Relaxed point defects in KLiSc2Te4 (R-3m)

Each is one defect in a periodic cell, named by the atoms that it adds and removes. Nearby atoms may have rearranged, and its site needn't be the most stable one. Unless it was free, the lattice is the bulk crystal's, which may come from another functional.

One K vacancy (K15Li16Sc32Te64, charge -1), relaxed in r2SCAN+rVV10:
127
Lattice="-16.8406 0 0 -8.4203 -14.5844 0 -8.4203 4.8615 15.0085" pbc="T T T"
K -10.464 -11.047 0.001
K -6.379 -11.046 0.001
K -18.961 -10.946 0.011
K -14.721 -10.947 0.011
K -16.84 -7.275 0.011
K -12.631 -7.292 0.001
K -4.21 -7.292 0.001
K -18.882 -3.539 0.001
K -14.797 -3.538 0.001
K -12.755 0 0.001
K -8.421 0 0.002
K -4.086 -0.001 0.002
Te -16.839 -12.154 2.446
Te -23.158 -8.525 2.43
Te -18.944 -8.507 2.446
Te -14.733 -8.508 2.446
Te -10.52 -8.526 2.43
Te -12.642 -4.85 2.431
Te -8.419 -4.862 2.423
Te -21.034 -4.849 2.43
Te -10.541 -1.209 2.43
Te -6.296 -1.209 2.43
Te -25.259 -12.197 2.47
Te -21.057 -12.158 2.451
Te -12.621 -12.16 2.452
Te -16.838 -4.852 2.452
Te -18.907 -1.195 2.471
Te -14.771 -1.194 2.47
Sc -25.26 -9.763 4.079
Sc -21.057 -9.728 4.087
Sc -16.84 -9.723 4.087
Sc -12.623 -9.73 4.087
Sc -23.152 -6.079 4.071
Sc -18.943 -6.068 4.087
Sc -14.735 -6.069 4.087
Sc -10.527 -6.08 4.072
Sc -21.016 -2.412 4.08
Sc -16.84 -2.414 4.105
Sc -12.664 -2.411 4.08
Sc -8.42 -2.428 4.071
Sc -18.93 1.206 4.105
Sc -14.75 1.206 4.105
Sc -10.534 1.212 4.087
Sc -6.307 1.211 4.087
Te -25.26 -7.294 5.732
Te -21.053 -7.291 5.744
Te -12.626 -7.292 5.745
Te -23.156 -3.647 5.732
Te -10.525 -3.648 5.732
Te -8.421 -0.004 5.744
Te -27.371 -10.931 5.769
Te -23.15 -10.931 5.769
Te -18.945 -10.939 5.751
Te -14.736 -10.939 5.751
Te -16.84 -7.294 5.751
Te -18.949 -3.655 5.77
Te -14.731 -3.656 5.77
Te -21.061 -0.001 5.771
Te -16.841 -0.002 5.797
Te -12.621 0 5.77
Li -25.26 -12.146 7.512
Li -27.358 -8.495 7.505
Li -23.162 -8.494 7.505
Li -18.953 -8.503 7.498
Li -14.729 -8.504 7.498
Li -21.066 -4.861 7.505
Li -16.841 -4.862 7.506
Li -12.616 -4.863 7.506
Li -8.42 -4.862 7.505
Li -18.953 -1.219 7.513
Li -14.729 -1.22 7.513
Li -10.519 -1.229 7.505
Li -6.324 -1.228 7.505
Li -12.631 2.431 7.506
Li -8.421 2.422 7.499
Li -4.21 2.431 7.505
Te -21.061 -9.723 9.242
Te -16.842 -9.722 9.212
Te -12.621 -9.723 9.241
Te -18.952 -6.067 9.242
Te -14.732 -6.067 9.242
Te -10.533 1.207 9.242
Te -6.311 1.208 9.242
Te -25.261 -9.718 9.266
Te -23.156 -6.076 9.278
Te -10.526 -6.076 9.277
Te -21.055 -2.431 9.266
Te -16.842 -2.43 9.261
Te -12.628 -2.433 9.267
Te -8.421 -2.43 9.278
Te -18.946 1.216 9.261
Te -14.737 1.215 9.262
Sc -27.375 -10.934 10.924
Sc -23.148 -10.935 10.925
Sc -18.931 -10.93 10.906
Sc -14.752 -10.929 10.905
Sc -25.262 -7.295 10.939
Sc -21.018 -7.312 10.932
Sc -16.843 -7.309 10.906
Sc -12.666 -7.312 10.931
Sc -18.947 -3.654 10.924
Sc -14.738 -3.655 10.925
Sc -23.155 -3.644 10.939
Sc -10.53 -3.645 10.939
Sc -21.059 0.007 10.924
Sc -16.842 0 10.924
Sc -12.625 0.005 10.924
Sc -8.422 0.04 10.931
Te -18.911 -8.53 12.541
Te -14.775 -8.53 12.541
Te -8.423 2.475 12.54
Te -27.386 -8.513 12.581
Te -23.141 -8.514 12.581
Te -25.263 -4.861 12.588
Te -21.039 -4.873 12.581
Te -16.844 -4.871 12.56
Te -12.647 -4.874 12.581
Te -23.162 -1.197 12.581
Te -18.949 -1.215 12.565
Te -14.737 -1.216 12.565
Te -10.524 -1.198 12.58
Te -21.061 2.437 12.559
Te -16.843 2.432 12.565
Te -12.625 2.435 12.56
K -16.842 -2.448 15
K -18.961 1.224 15
K -14.721 1.223 15

One Li vacancy (K16Li15Sc32Te64, charge -1), relaxed in r2SCAN+rVV10:
127
Lattice="-16.8406 0 0 -8.4203 -14.5844 0 -8.4203 4.8615 15.0085" pbc="T T T"
K -8.421 -14.583 0
K -10.525 -10.938 0
K -6.318 -10.939 0
K -12.632 -7.29 0
K -8.421 -7.294 0.004
K -4.212 -7.292 0
K -14.738 -3.643 0
K -10.529 -3.644 0.004
K -6.313 -3.644 0.004
K -2.105 -3.644 0
K -12.634 0.001 -0.001
K -8.421 0.001 -0.001
K -4.208 0 0
Te -25.259 -12.154 2.443
Te -21.049 -12.153 2.44
Te -16.839 -12.151 2.441
Te -12.628 -12.153 2.441
Te -23.152 -8.503 2.44
Te -18.942 -8.508 2.441
Te -14.735 -8.508 2.442
Te -10.525 -8.502 2.44
Te -21.051 -4.865 2.441
Te -16.839 -4.861 2.441
Te -12.625 -4.864 2.441
Te -8.419 -4.861 2.441
Te -18.943 -1.215 2.443
Te -14.734 -1.214 2.443
Te -10.518 -1.215 2.44
Te -6.318 -1.216 2.44
Sc -25.26 -9.699 4.094
Sc -21.058 -9.72 4.085
Sc -16.84 -9.723 4.088
Sc -12.622 -9.72 4.085
Sc -23.174 -6.066 4.114
Sc -18.951 -6.073 4.085
Sc -14.728 -6.072 4.085
Sc -10.506 -6.067 4.114
Sc -8.42 -2.451 4.114
Sc -21.071 -2.443 4.094
Sc -16.84 -2.431 4.087
Sc -12.609 -2.442 4.094
Sc -18.945 1.214 4.087
Sc -14.735 1.215 4.087
Sc -10.526 1.208 4.085
Sc -6.313 1.207 4.085
Te -18.946 -10.939 5.747
Te -14.735 -10.939 5.748
Te -25.261 -7.295 5.745
Te -16.84 -7.293 5.747
Te -23.155 -3.646 5.745
Te -10.527 -3.646 5.745
Te -27.368 -10.939 5.755
Te -23.153 -10.938 5.755
Te -21.046 -7.296 5.751
Te -12.635 -7.297 5.751
Te -18.945 -3.65 5.755
Te -14.736 -3.649 5.755
Te -21.053 0 5.755
Te -16.84 -0.001 5.758
Te -12.628 0.002 5.755
Te -8.42 0.006 5.751
Li -25.261 -12.151 7.505
Li -23.182 -8.466 7.503
Li -18.948 -8.506 7.502
Li -14.735 -8.506 7.502
Li -10.506 -8.472 7.501
Li -21.102 -4.86 7.499
Li -16.841 -4.861 7.504
Li -12.579 -4.861 7.503
Li -10.504 -1.252 7.505
Li -6.341 -1.253 7.505
Li -18.949 -1.216 7.505
Li -14.734 -1.216 7.505
Li -12.631 2.432 7.504
Li -8.422 2.43 7.503
Li -4.211 2.431 7.504
Te -16.843 -9.721 9.249
Te -25.263 -9.727 9.257
Te -21.055 -9.723 9.252
Te -12.63 -9.723 9.252
Te -23.156 -6.075 9.264
Te -18.947 -6.073 9.252
Te -14.738 -6.073 9.252
Te -10.527 -6.076 9.263
Te -21.048 -2.426 9.257
Te -16.842 -2.43 9.258
Te -12.637 -2.426 9.257
Te -8.422 -2.426 9.266
Te -18.948 1.217 9.259
Te -14.737 1.217 9.259
Te -10.53 1.216 9.253
Te -6.315 1.217 9.253
Sc -27.369 -10.929 10.923
Sc -23.156 -10.93 10.922
Sc -18.949 -10.936 10.92
Sc -14.738 -10.937 10.921
Sc -25.262 -7.271 10.895
Sc -21.074 -7.279 10.914
Sc -16.843 -7.29 10.92
Sc -12.611 -7.279 10.913
Sc -23.176 -3.655 10.896
Sc -18.955 -3.65 10.921
Sc -14.732 -3.65 10.921
Sc -10.51 -3.656 10.895
Sc -21.061 -0.002 10.922
Sc -16.843 0.001 10.919
Sc -12.625 -0.002 10.922
Sc -8.423 -0.022 10.915
Te -27.365 -8.506 12.568
Te -23.164 -8.508 12.568
Te -18.949 -8.507 12.565
Te -14.74 -8.507 12.564
Te -25.264 -4.861 12.569
Te -21.057 -4.858 12.568
Te -16.845 -4.861 12.566
Te -12.633 -4.857 12.568
Te -23.158 -1.219 12.568
Te -18.947 -1.214 12.566
Te -14.74 -1.214 12.566
Te -10.532 -1.218 12.569
Te -21.054 2.431 12.566
Te -16.844 2.429 12.567
Te -12.634 2.431 12.568
Te -8.424 2.433 12.565
K -27.37 -6.078 15.004
K -23.153 -6.078 15.004
K -25.262 -2.427 15.004
